Relaxed structures: Pbam Y4C5(010) on Pm-3m MgAg(110)

5 cells of Y4C5(010) on 8 of MgAg(110), with [100] along [001]; the film is strained by +1.5% and +0.1% in the plane and −0.1% along its normal. The learned potential PET-MAD placed the film on the substrate, for up to three pairs of terminations. DFT then relaxed up to 6 Å on each side of the interface, with the rest of the substrate held and the rest of the film rigid, and the same atoms of each slab alone.

The interface (40 Ag, 50 C, 40 Mg and 40 Y atoms), relaxed in r2SCAN+rVV10:
170
Lattice="6.5716 0 0 0 18.5874 0 0 0 34.56" pbc="T T F"
Mg 0.001 0.001 6.514
Mg 3.287 0.001 6.514
Mg 0.001 4.648 6.514
Mg 3.287 4.648 6.514
Mg 0.001 9.295 6.514
Mg 3.287 9.295 6.514
Mg 0.001 13.942 6.514
Mg 3.287 13.942 6.514
Ag 1.644 2.325 6.731
Ag 4.93 2.325 6.731
Ag 1.644 6.972 6.731
Ag 4.93 6.972 6.731
Ag 1.644 11.618 6.731
Ag 4.93 11.618 6.731
Ag 1.644 16.265 6.731
Ag 4.93 16.265 6.731
Ag 1.643 -0.002 8.871
Ag 4.928 -0.002 8.871
Mg 0.001 2.321 8.946
Mg 3.286 2.321 8.946
Ag 1.643 4.645 8.871
Ag 4.928 4.645 8.871
Mg 0.001 6.968 8.946
Mg 3.286 6.968 8.946
Ag 1.643 9.292 8.871
Ag 4.928 9.292 8.871
Mg 0.001 11.615 8.946
Mg 3.286 11.615 8.946
Ag 1.643 13.939 8.871
Ag 4.928 13.939 8.871
Mg 0.001 16.262 8.946
Mg 3.286 16.262 8.946
Mg 0 0 11.21
Mg 3.286 0 11.21
Ag 1.643 2.323 11.21
Ag 4.929 2.323 11.21
Mg 0 4.647 11.21
Mg 3.286 4.647 11.21
Ag 1.643 6.97 11.21
Ag 4.929 6.97 11.21
Mg 0 9.294 11.21
Mg 3.286 9.294 11.21
Ag 1.643 11.617 11.21
Ag 4.929 11.617 11.21
Mg 0 13.941 11.21
Mg 3.286 13.941 11.21
Ag 1.643 16.264 11.21
Ag 4.929 16.264 11.21
Mg 6.452 2.309 13.396
Mg 6.453 6.989 13.395
Mg 3.324 2.322 13.479
Ag 1.538 4.649 13.48
Mg 3.324 6.976 13.479
Mg 6.564 11.685 13.511
Mg 6.565 16.2 13.511
Ag 1.527 0.018 13.638
Ag 5.013 4.649 13.642
Ag 1.527 9.28 13.636
Mg 3.316 11.553 13.588
Ag 4.87 13.942 13.595
Mg 3.316 16.332 13.587
Ag 5.051 9.329 13.701
Ag 1.816 13.943 13.663
Ag 5.051 18.556 13.701
Ag 1.443 2.464 15.48
Ag 1.442 6.839 15.479
Mg 3.212 4.652 15.72
Mg 3.287 0.203 15.779
Ag 4.97 2.455 15.823
Ag 4.972 6.848 15.822
Mg 3.285 9.099 15.779
Ag 1.518 11.496 15.829
Mg 0.111 13.944 15.798
Ag 1.519 16.392 15.83
Ag 5.105 11.48 15.978
Mg 3.502 13.946 16.014
Ag 5.107 16.41 15.978
Mg 6.551 0.344 16.547
Mg 6.551 8.96 16.548
Mg 6.516 4.652 16.592
C 3.978 0.76 17.725
C 4.004 4.652 17.706
C 3.978 8.545 17.725
C 3.785 12.388 17.673
C 3.785 15.505 17.673
Y 2.317 2.737 18.246
Y 2.317 6.569 18.245
Y 2.244 10.263 18.47
Y 2.244 17.63 18.47
C 0.558 0.87 18.718
C 0.558 8.436 18.72
Y 2.005 13.947 18.675
C 0.609 4.653 18.752
C 3.984 4.653 19.034
C 3.811 12.066 18.961
C 3.811 15.827 18.961
C 3.921 0.911 19.055
C 3.921 8.394 19.055
Y 5.297 13.947 19.291
Y 5.549 2.752 19.372
Y 5.549 6.553 19.372
Y 5.499 10.236 19.446
C 0.38 12.229 19.436
C 0.381 15.665 19.435
Y 5.499 17.657 19.446
C 1.129 0.943 19.915
C 1.206 4.653 19.92
C 1.131 8.361 19.916
C 1.357 11.89 20.219
C 1.357 16.003 20.219
Y 3.339 0.976 21.339
Y 3.372 4.653 21.326
Y 3.339 8.331 21.339
Y 3.424 12.046 21.396
Y 3.424 15.848 21.396
C 5.006 2.803 21.78
C 5.006 6.503 21.78
C 4.989 10.194 21.799
C 5.005 13.947 21.797
C 4.989 17.7 21.799
Y 0.005 0.951 22.302
Y 0.007 4.653 22.295
Y 0.005 8.356 22.302
Y 6.569 12.098 22.298
Y 6.569 15.796 22.298
C 2.387 0.936 23.687
C 2.387 4.654 23.687
C 2.387 8.371 23.687
C 2.387 12.089 23.687
C 2.387 15.806 23.687
Y 4.313 2.793 24.162
Y 4.313 6.511 24.162
Y 4.313 10.228 24.162
Y 4.313 13.946 24.162
Y 4.313 17.663 24.162
C 5.925 0.937 24.618
C 5.925 4.654 24.618
C 5.925 8.372 24.618
C 5.925 12.089 24.618
C 5.925 15.806 24.618
C 2.691 0.934 24.986
C 2.691 4.652 24.986
C 2.691 8.369 24.986
C 2.691 12.086 24.986
C 2.691 15.804 24.986
Y 1.025 2.791 25.33
Y 1.025 6.508 25.33
Y 1.025 10.226 25.33
Y 1.025 13.943 25.33
Y 1.025 17.661 25.33
C 5.759 0.929 25.946
C 5.759 4.647 25.946
C 5.759 8.364 25.946
C 5.759 12.082 25.946
C 5.759 15.799 25.946
Y 3.309 0.933 27.264
Y 3.309 4.651 27.264
Y 3.309 8.368 27.264
Y 3.309 12.086 27.264
Y 3.309 15.803 27.264
C 1.651 2.789 27.647
C 1.651 6.507 27.647
C 1.651 10.224 27.647
C 1.651 13.942 27.647
C 1.651 17.659 27.647
Y 0.17 0.931 28.139
Y 0.17 4.649 28.139
Y 0.17 8.366 28.139
Y 0.17 12.083 28.139
Y 0.17 15.801 28.139

The strained slab of Pbam Y4C5(010) alone (50 C and 40 Y atoms), relaxed in r2SCAN+rVV10:
90
Lattice="6.5716 0 0 0 18.5874 0 0 0 24" pbc="T T F"
C 3.77 0.889 6.771
C 3.769 4.612 6.772
C 3.771 8.325 6.775
C 3.77 12.049 6.774
C 3.768 15.755 6.771
Y 2.278 2.772 7.18
Y 2.276 6.491 7.174
Y 2.278 10.208 7.183
Y 2.274 13.924 7.172
Y 2.278 17.642 7.181
C 0.733 0.925 7.815
C 0.733 4.644 7.818
C 0.732 8.359 7.82
C 0.731 12.08 7.819
C 0.732 15.793 7.819
C 4.009 0.944 8.044
C 4.008 4.659 8.043
C 4.008 8.379 8.043
C 4.006 12.091 8.044
C 4.008 15.817 8.043
Y 5.585 2.792 8.535
Y 5.582 6.51 8.533
Y 5.584 10.227 8.536
Y 5.579 13.945 8.53
Y 5.584 17.663 8.535
C 1.108 0.931 9.072
C 1.109 4.648 9.072
C 1.109 8.365 9.071
C 1.109 12.083 9.072
C 1.108 15.8 9.072
Y 3.337 0.942 10.417
Y 3.337 4.659 10.417
Y 3.337 8.376 10.417
Y 3.336 12.094 10.417
Y 3.337 15.812 10.417
C 4.983 2.797 10.84
C 4.982 6.514 10.839
C 4.983 10.232 10.84
C 4.982 13.95 10.838
C 4.983 17.667 10.84
Y 6.565 0.938 11.409
Y 6.565 4.655 11.409
Y 6.565 8.372 11.408
Y 6.564 12.09 11.408
Y 6.564 15.807 11.408
C 2.353 0.94 12.757
C 2.353 4.657 12.757
C 2.353 8.375 12.757
C 2.353 12.092 12.757
C 2.353 15.81 12.757
Y 4.278 2.797 13.232
Y 4.278 6.514 13.232
Y 4.278 10.232 13.232
Y 4.278 13.95 13.232
Y 4.278 17.667 13.232
C 5.89 0.94 13.688
C 5.89 4.658 13.688
C 5.89 8.375 13.688
C 5.89 12.093 13.688
C 5.89 15.81 13.688
C 2.657 0.938 14.056
C 2.657 4.655 14.056
C 2.657 8.373 14.056
C 2.657 12.09 14.056
C 2.657 15.808 14.056
Y 0.99 2.795 14.4
Y 0.99 6.512 14.4
Y 0.99 10.23 14.4
Y 0.99 13.947 14.4
Y 0.99 17.665 14.4
C 5.724 0.933 15.016
C 5.724 4.65 15.016
C 5.724 8.368 15.016
C 5.724 12.085 15.016
C 5.724 15.803 15.016
Y 3.274 0.937 16.334
Y 3.274 4.655 16.334
Y 3.274 8.372 16.334
Y 3.274 12.09 16.334
Y 3.274 15.807 16.334
C 1.616 2.793 16.717
C 1.616 6.511 16.717
C 1.616 10.228 16.717
C 1.616 13.946 16.717
C 1.616 17.663 16.717
Y 0.135 0.935 17.209
Y 0.135 4.652 17.209
Y 0.135 8.37 17.209
Y 0.135 12.087 17.209
Y 0.135 15.805 17.209

The interface (40 Ag, 50 C, 40 Mg and 40 Y atoms), relaxed in r2SCAN+rVV10:
170
Lattice="6.5716 0 0 0 18.5874 0 0 0 35.84" pbc="T T F"
Mg 0.001 0.001 6.832
Mg 3.287 0.001 6.832
Mg 0.001 4.648 6.832
Mg 3.287 4.648 6.832
Mg 0.001 9.295 6.832
Mg 3.287 9.295 6.832
Mg 0.001 13.942 6.832
Mg 3.287 13.942 6.832
Ag 1.644 2.325 7.048
Ag 4.93 2.325 7.048
Ag 1.644 6.972 7.048
Ag 4.93 6.972 7.048
Ag 1.644 11.618 7.048
Ag 4.93 11.618 7.048
Ag 1.644 16.265 7.048
Ag 4.93 16.265 7.048
Ag 1.643 -0.002 9.189
Ag 4.928 -0.002 9.189
Ag 1.643 4.645 9.189
Ag 4.928 4.645 9.189
Ag 1.643 9.292 9.189
Ag 4.928 9.292 9.189
Ag 1.643 13.939 9.189
Ag 4.928 13.939 9.189
Mg 0.001 2.321 9.264
Mg 3.286 2.321 9.264
Mg 0.001 6.968 9.264
Mg 3.286 6.968 9.264
Mg 0.001 11.615 9.264
Mg 3.286 11.615 9.264
Mg 0.001 16.262 9.264
Mg 3.286 16.262 9.264
Mg 0 0 11.528
Mg 3.286 0 11.528
Ag 1.643 2.323 11.528
Ag 4.929 2.323 11.528
Mg 0 4.647 11.528
Mg 3.286 4.647 11.528
Ag 1.643 6.97 11.528
Ag 4.929 6.97 11.528
Mg 0 9.294 11.528
Mg 3.286 9.294 11.528
Ag 1.643 11.617 11.528
Ag 4.929 11.617 11.528
Mg 0 13.941 11.528
Mg 3.286 13.941 11.528
Ag 1.643 16.264 11.528
Ag 4.929 16.264 11.528
Mg 0.066 6.978 13.736
Ag 1.666 13.943 13.741
Mg 0.057 2.323 13.751
Mg 3.204 2.328 13.785
Mg 3.202 6.971 13.831
Ag 1.712 0.026 13.889
Ag 1.703 4.649 13.928
Ag 4.869 4.651 13.891
Ag 1.715 9.279 13.865
Mg 0.015 11.576 13.881
Ag 4.85 13.945 13.883
Mg 0.021 16.319 13.866
Mg 3.187 16.287 13.945
Mg 3.189 11.604 13.96
Ag 4.821 18.581 14.035
Ag 4.814 9.309 14.055
Ag 4.91 2.406 15.785
Ag 4.98 6.882 15.791
Mg 0.109 13.969 15.93
Mg 0.133 0.168 16.131
Mg 0.157 9.172 16.11
Ag 4.912 11.665 16.124
Ag 4.915 16.249 16.092
Ag 1.641 2.45 16.173
Mg 0.043 4.611 16.179
Ag 1.553 6.826 16.216
Mg 3.161 13.967 16.176
Ag 1.375 16.319 16.696
Mg 3.334 0.344 16.792
Mg 3.346 4.653 16.787
Mg 3.335 8.881 16.793
Ag 1.331 11.63 16.771
Y 5.361 2.662 18.632
Y 5.371 6.577 18.639
Y 5.454 10.333 18.768
Y 5.457 13.904 18.751
Y 5.451 17.48 18.765
C 3.831 4.626 19.027
C 3.867 0.748 19.07
C 3.867 8.486 19.069
C 3.966 12.121 19.251
C 3.965 15.689 19.258
Y 2.222 2.717 19.434
Y 2.224 6.524 19.441
Y 2.272 13.907 19.54
Y 2.248 17.535 19.55
Y 2.248 10.284 19.55
C 6.359 2.737 20.898
C 6.366 6.5 20.903
C 0.011 10.218 20.973
C 0.039 13.91 20.961
C 0.023 17.603 20.971
Y 4.443 0.896 21.437
Y 4.446 4.619 21.375
Y 4.444 8.342 21.441
Y 4.446 12.069 21.56
Y 4.445 15.748 21.561
C 2.815 2.756 21.75
C 2.817 6.481 21.755
C 2.858 10.201 21.83
C 2.847 13.908 21.834
C 2.861 17.621 21.83
C 6.114 2.756 22.208
C 6.114 6.48 22.211
C 6.104 10.192 22.212
C 6.115 13.91 22.195
C 6.102 17.63 22.204
Y 1.169 0.905 22.642
Y 1.154 4.618 22.621
Y 1.168 8.33 22.642
Y 1.185 12.048 22.67
Y 1.185 15.772 22.669
C 3.074 2.768 23.057
C 3.073 6.468 23.062
C 3.001 10.177 23.152
C 2.977 13.909 23.16
C 2.995 17.645 23.153
Y 5.432 2.761 24.499
Y 5.432 6.479 24.499
Y 5.432 10.196 24.499
Y 5.432 13.914 24.499
Y 5.432 17.631 24.499
C 0.42 0.898 25.042
C 0.42 4.615 25.042
C 0.42 8.333 25.042
C 0.42 12.05 25.042
C 0.42 15.768 25.042
Y 2.085 2.756 25.457
Y 2.085 6.474 25.457
Y 2.085 10.191 25.457
Y 2.085 13.909 25.457
Y 2.085 17.626 25.457
C 4.196 2.75 26.811
C 4.196 6.467 26.811
C 4.196 10.185 26.811
C 4.196 13.902 26.811
C 4.196 17.62 26.811
Y 6.508 0.895 27.447
Y 6.508 4.612 27.447
Y 6.508 8.329 27.447
Y 6.508 12.047 27.447
Y 6.508 15.764 27.447
C 1.595 2.755 27.812
C 1.595 6.472 27.812
C 1.595 10.19 27.812
C 1.595 13.907 27.812
C 1.595 17.625 27.812
C 4.873 2.753 27.947
C 4.873 6.47 27.947
C 4.873 10.188 27.947
C 4.873 13.905 27.947
C 4.873 17.623 27.947
Y 3.225 0.894 28.514
Y 3.225 4.611 28.514
Y 3.225 8.329 28.514
Y 3.225 12.046 28.514
Y 3.225 15.764 28.514
C 1.714 2.749 29.101
C 1.714 6.466 29.101
C 1.714 10.184 29.101
C 1.714 13.901 29.101
C 1.714 17.619 29.101

The strained slab of Pbam Y4C5(010) alone (50 C and 40 Y atoms), relaxed in r2SCAN+rVV10:
90
Lattice="6.5716 0 0 0 18.5874 0 0 0 24" pbc="T T F"
Y 5.144 2.772 6.774
Y 5.141 6.487 6.775
Y 5.144 10.205 6.775
Y 5.142 13.923 6.774
Y 5.141 17.641 6.774
C 3.688 0.913 7.252
C 3.687 4.63 7.253
C 3.689 8.347 7.252
C 3.689 12.065 7.252
C 3.688 15.781 7.252
Y 2.095 2.771 7.706
Y 2.093 6.486 7.702
Y 2.095 10.205 7.703
Y 2.094 13.922 7.704
Y 2.093 17.64 7.706
C 6.16 2.77 8.961
C 6.161 6.488 8.962
C 6.161 10.205 8.962
C 6.161 13.922 8.961
C 6.16 17.64 8.961
Y 4.413 0.912 9.583
Y 4.414 4.629 9.581
Y 4.412 8.347 9.582
Y 4.413 12.064 9.582
Y 4.413 15.782 9.582
C 2.719 2.771 10.004
C 2.718 6.488 9.999
C 2.719 10.206 9.999
C 2.719 13.923 10.001
C 2.718 17.64 10.001
C 6.106 2.771 10.301
C 6.104 6.488 10.301
C 6.104 10.206 10.302
C 6.105 13.923 10.301
C 6.105 17.641 10.301
Y 1.102 0.911 10.752
Y 1.101 4.63 10.752
Y 1.101 8.346 10.751
Y 1.101 12.064 10.751
Y 1.101 15.782 10.751
C 3.24 2.771 11.224
C 3.232 6.488 11.221
C 3.233 10.206 11.222
C 3.235 13.923 11.223
C 3.237 17.64 11.223
Y 5.476 2.772 12.6
Y 5.476 6.489 12.6
Y 5.476 10.207 12.6
Y 5.476 13.924 12.6
Y 5.476 17.642 12.6
C 0.464 0.908 13.143
C 0.464 4.626 13.143
C 0.464 8.343 13.143
C 0.464 12.061 13.143
C 0.464 15.778 13.143
Y 2.129 2.767 13.558
Y 2.129 6.484 13.558
Y 2.129 10.202 13.558
Y 2.129 13.919 13.558
Y 2.129 17.637 13.558
C 4.24 2.76 14.912
C 4.24 6.478 14.912
C 4.24 10.195 14.912
C 4.24 13.913 14.912
C 4.24 17.63 14.912
Y 6.552 0.905 15.548
Y 6.552 4.623 15.548
Y 6.552 8.34 15.548
Y 6.552 12.058 15.548
Y 6.552 15.775 15.548
C 1.639 2.765 15.913
C 1.639 6.483 15.913
C 1.639 10.2 15.913
C 1.639 13.918 15.913
C 1.639 17.635 15.913
C 4.917 2.763 16.048
C 4.917 6.481 16.048
C 4.917 10.198 16.048
C 4.917 13.916 16.048
C 4.917 17.633 16.048
Y 3.269 0.904 16.615
Y 3.269 4.622 16.615
Y 3.269 8.339 16.615
Y 3.269 12.057 16.615
Y 3.269 15.774 16.615
C 1.758 2.759 17.202
C 1.758 6.477 17.202
C 1.758 10.194 17.202
C 1.758 13.912 17.202
C 1.758 17.629 17.202
